Relaxed surfaces of I2Pd33Mn10Rh (Amm2)

Miller indices refer to the conventional cell with roughly a = 3.9 Å, b = 3.9 Å, c = 94.9 Å. A slab's termination, or an adsorbate's site, needn't be the most stable one. Unless it was free, the lattice is the bulk crystal's, which may come from another functional.

A (001) slab (2 I, 10 Mn, 33 Pd and 1 Rh atoms, net moment 10.4 μB), relaxed in r2SCAN with the first 36 atoms held:
46
Lattice="3.9222 0 0 0 3.9245 0 0 0 58.7971" pbc="T T F"
Pd 1.961 0 12.957
Pd 0 1.962 12.958
Mn 0 0 14.906
Pd 1.961 1.962 14.891
Pd 1.961 0 16.831
Pd 0 1.962 16.83
Mn 0 0 18.761
Pd 1.961 1.962 18.767
Pd 1.961 0 20.702
Pd 0 1.962 20.703
Pd 0 0 22.649
Mn 1.961 1.962 22.643
Pd 1.961 0 24.583
Pd 0 1.962 24.59
Pd 0 0 26.51
Mn 1.961 1.962 26.525
Pd 0 1.962 28.432
Pd 1.961 0 28.458
Rh 0 0 30.366
Pd 1.961 1.962 30.404
Pd 1.961 0 32.286
Mn 0 1.962 32.28
Pd 0 0 34.213
Pd 1.961 1.962 34.206
Mn 0 1.962 36.145
Pd 1.961 0 36.152
Pd 0 0 38.095
Pd 1.961 1.962 38.09
Mn 1.961 0 40.04
Pd 0 1.962 40.029
Pd 0 0 41.967
Pd 1.961 1.962 41.969
Mn 1.961 0 43.89
Pd 0 1.962 43.907
Pd 0 0 45.839
Pd 1.961 1.962 45.838
I 0 0 7.173
Pd 1.961 0 9.112
Pd 0 1.962 9.112
Pd 0 0 11.028
Mn 1.961 1.962 11.015
Pd 1.961 0 47.769
Mn 0 1.962 47.781
Pd 0 0 49.684
Pd 1.961 1.962 49.684
I 1.961 0 51.623

A (001) slab (2 I, 10 Mn, 33 Pd and 1 Rh atoms, net moment 8.6 μB), relaxed in RPBE with the first 40 atoms held:
46
Lattice="3.9222 0 0 0 3.9245 0 0 0 59.3293" pbc="T T F"
Pd 0 0 11.043
Mn 1.961 1.962 11.049
Pd 1.961 0 13.006
Pd 0 1.962 13.005
Mn 0 0 14.976
Pd 1.961 1.962 14.965
Pd 1.961 0 16.931
Pd 0 1.962 16.931
Mn 0 0 18.891
Pd 1.961 1.962 18.895
Pd 1.961 0 20.858
Pd 0 1.962 20.857
Pd 0 0 22.827
Mn 1.961 1.962 22.819
Pd 1.961 0 24.79
Pd 0 1.962 24.793
Mn 1.961 1.962 26.748
Pd 0 0 26.75
Pd 1.961 0 28.712
Pd 0 1.962 28.698
Rh 0 0 30.674
Pd 1.961 1.962 30.688
Pd 1.961 0 32.595
Mn 0 1.962 32.573
Pd 0 0 34.534
Pd 1.961 1.962 34.547
Pd 1.961 0 36.505
Mn 0 1.962 36.507
Pd 0 0 38.473
Pd 1.961 1.962 38.468
Mn 1.961 0 40.44
Pd 0 1.962 40.434
Pd 0 0 42.398
Pd 1.961 1.962 42.399
Mn 1.961 0 44.352
Pd 0 1.962 44.363
Pd 0 0 46.323
Pd 1.961 1.962 46.323
Pd 1.961 0 48.286
Mn 0 1.962 48.28
I 0 0 7.06
Pd 1.961 0 9.061
Pd 0 1.962 9.061
Pd 0 0 50.268
Pd 1.961 1.962 50.268
I 1.961 0 52.269

A (001) slab with H added as an adsorbate (1 H, 4 I, 20 Mn, 66 Pd and 2 Rh atoms, net moment 17.2 μB), relaxed in RPBE with the first 86 atoms held:
93
Lattice="3.9222 3.9245 0 -3.9222 3.9245 0 0 0 59.3293" pbc="T T F"
I -1.961 3.925 5.81
I 1.961 3.925 5.81
Pd 0 0 7.811
Pd -1.961 1.962 7.812
Pd 1.961 1.962 7.812
Pd 0 3.925 7.811
Mn 0 1.962 9.799
Pd -1.961 3.925 9.793
Pd 1.961 3.925 9.793
Mn 0 5.887 9.799
Pd 0 0 11.756
Pd -1.961 1.962 11.756
Pd 1.961 1.962 11.756
Pd 0 3.925 11.756
Pd 0 1.962 13.716
Mn -1.961 3.925 13.727
Mn 1.961 3.925 13.727
Pd 0 5.887 13.716
Pd 0 0 15.681
Pd -1.961 1.962 15.681
Pd 1.961 1.962 15.681
Pd 0 3.925 15.681
Pd 0 1.962 17.646
Mn -1.961 3.925 17.64
Mn 1.961 3.925 17.64
Pd 0 5.887 17.646
Pd 0 0 19.606
Pd -1.961 1.962 19.611
Pd 1.961 1.962 19.611
Pd 0 3.925 19.606
Mn 0 1.962 21.573
Pd -1.961 3.925 21.574
Pd 1.961 3.925 21.574
Mn 0 5.887 21.573
Pd 0 0 23.545
Pd -1.961 1.962 23.533
Pd 1.961 1.962 23.533
Pd 0 3.925 23.545
Mn 0 1.962 25.506
Pd -1.961 3.925 25.485
Pd 1.961 3.925 25.485
Mn 0 5.887 25.506
Rh 0 0 27.405
Pd -1.961 1.962 27.391
Pd 1.961 1.962 27.391
Rh 0 3.925 27.405
Pd 0 1.962 29.382
Pd -1.961 3.925 29.367
Pd 1.961 3.925 29.367
Pd 0 5.887 29.382
Pd 0 0 31.329
Mn -1.961 1.962 31.331
Mn 1.961 1.962 31.331
Pd 0 3.925 31.329
Pd 0 1.962 33.286
Pd -1.961 3.925 33.289
Pd 1.961 3.925 33.289
Pd 0 5.887 33.286
Pd 0 0 35.252
Mn -1.961 1.962 35.26
Mn 1.961 1.962 35.26
Pd 0 3.925 35.252
Pd 0 1.962 37.222
Pd -1.961 3.925 37.222
Pd 1.961 3.925 37.222
Pd 0 5.887 37.222
Mn 0 0 39.188
Pd -1.961 1.962 39.184
Pd 1.961 1.962 39.184
Mn 0 3.925 39.188
Pd 0 1.962 41.148
Pd -1.961 3.925 41.148
Pd 1.961 3.925 41.148
Pd 0 5.887 41.148
Mn 0 0 43.103
Pd -1.961 1.962 43.114
Pd 1.961 1.962 43.114
Mn 0 3.925 43.103
Pd 0 1.962 45.074
Pd -1.961 3.925 45.073
Pd 1.961 3.925 45.073
Pd 0 5.887 45.074
Pd 0 0 47.036
Mn -1.961 1.962 47.03
Mn 1.961 1.962 47.03
Pd 0 3.925 47.036
H -1.961 1.962 49.064
Pd 0.005 1.962 49.052
Pd -1.961 3.928 49.052
Pd 1.961 3.921 49.052
Pd -0.005 5.887 49.052
I 0 0 51.094
I 0 3.925 51.094

A (001) slab with CO added as an adsorbate (1 C, 4 I, 20 Mn, 1 O, 66 Pd and 2 Rh atoms, net moment 17.1 μB), relaxed in RPBE with the first 86 atoms held:
94
Lattice="3.9222 3.9245 0 -3.9222 3.9245 0 0 0 59.3293" pbc="T T F"
I -1.961 3.925 5.81
I 1.961 3.925 5.81
Pd 0 0 7.811
Pd -1.961 1.962 7.812
Pd 1.961 1.962 7.812
Pd 0 3.925 7.811
Mn 0 1.962 9.799
Pd -1.961 3.925 9.793
Pd 1.961 3.925 9.793
Mn 0 5.887 9.799
Pd 0 0 11.756
Pd -1.961 1.962 11.756
Pd 1.961 1.962 11.756
Pd 0 3.925 11.756
Pd 0 1.962 13.716
Mn -1.961 3.925 13.727
Mn 1.961 3.925 13.727
Pd 0 5.887 13.716
Pd 0 0 15.681
Pd -1.961 1.962 15.681
Pd 1.961 1.962 15.681
Pd 0 3.925 15.681
Pd 0 1.962 17.646
Mn -1.961 3.925 17.64
Mn 1.961 3.925 17.64
Pd 0 5.887 17.646
Pd 0 0 19.606
Pd -1.961 1.962 19.611
Pd 1.961 1.962 19.611
Pd 0 3.925 19.606
Mn 0 1.962 21.573
Pd -1.961 3.925 21.574
Pd 1.961 3.925 21.574
Mn 0 5.887 21.573
Pd 0 0 23.545
Pd -1.961 1.962 23.533
Pd 1.961 1.962 23.533
Pd 0 3.925 23.545
Mn 0 1.962 25.506
Pd -1.961 3.925 25.485
Pd 1.961 3.925 25.485
Mn 0 5.887 25.506
Rh 0 0 27.405
Pd -1.961 1.962 27.391
Pd 1.961 1.962 27.391
Rh 0 3.925 27.405
Pd 0 1.962 29.382
Pd -1.961 3.925 29.367
Pd 1.961 3.925 29.367
Pd 0 5.887 29.382
Pd 0 0 31.329
Mn -1.961 1.962 31.331
Mn 1.961 1.962 31.331
Pd 0 3.925 31.329
Pd 0 1.962 33.286
Pd -1.961 3.925 33.289
Pd 1.961 3.925 33.289
Pd 0 5.887 33.286
Pd 0 0 35.252
Mn -1.961 1.962 35.26
Mn 1.961 1.962 35.26
Pd 0 3.925 35.252
Pd 0 1.962 37.222
Pd -1.961 3.925 37.222
Pd 1.961 3.925 37.222
Pd 0 5.887 37.222
Mn 0 0 39.188
Pd -1.961 1.962 39.184
Pd 1.961 1.962 39.184
Mn 0 3.925 39.188
Pd 0 1.962 41.148
Pd -1.961 3.925 41.148
Pd 1.961 3.925 41.148
Pd 0 5.887 41.148
Mn 0 0 43.103
Pd -1.961 1.962 43.114
Pd 1.961 1.962 43.114
Mn 0 3.925 43.103
Pd 0 1.962 45.074
Pd -1.961 3.925 45.073
Pd 1.961 3.925 45.073
Pd 0 5.887 45.074
Pd 0 0 47.036
Mn -1.961 1.962 47.03
Mn 1.961 1.962 47.03
Pd 0 3.925 47.036
Pd 0 1.962 49.015
Pd -1.961 3.925 49.016
Pd 1.961 3.924 49.015
Pd 0 5.886 49.015
I 0.001 3.923 51.017
I 3.922 3.924 51.017
O 1.972 2.317 55.222
C -1.94 5.106 55.326
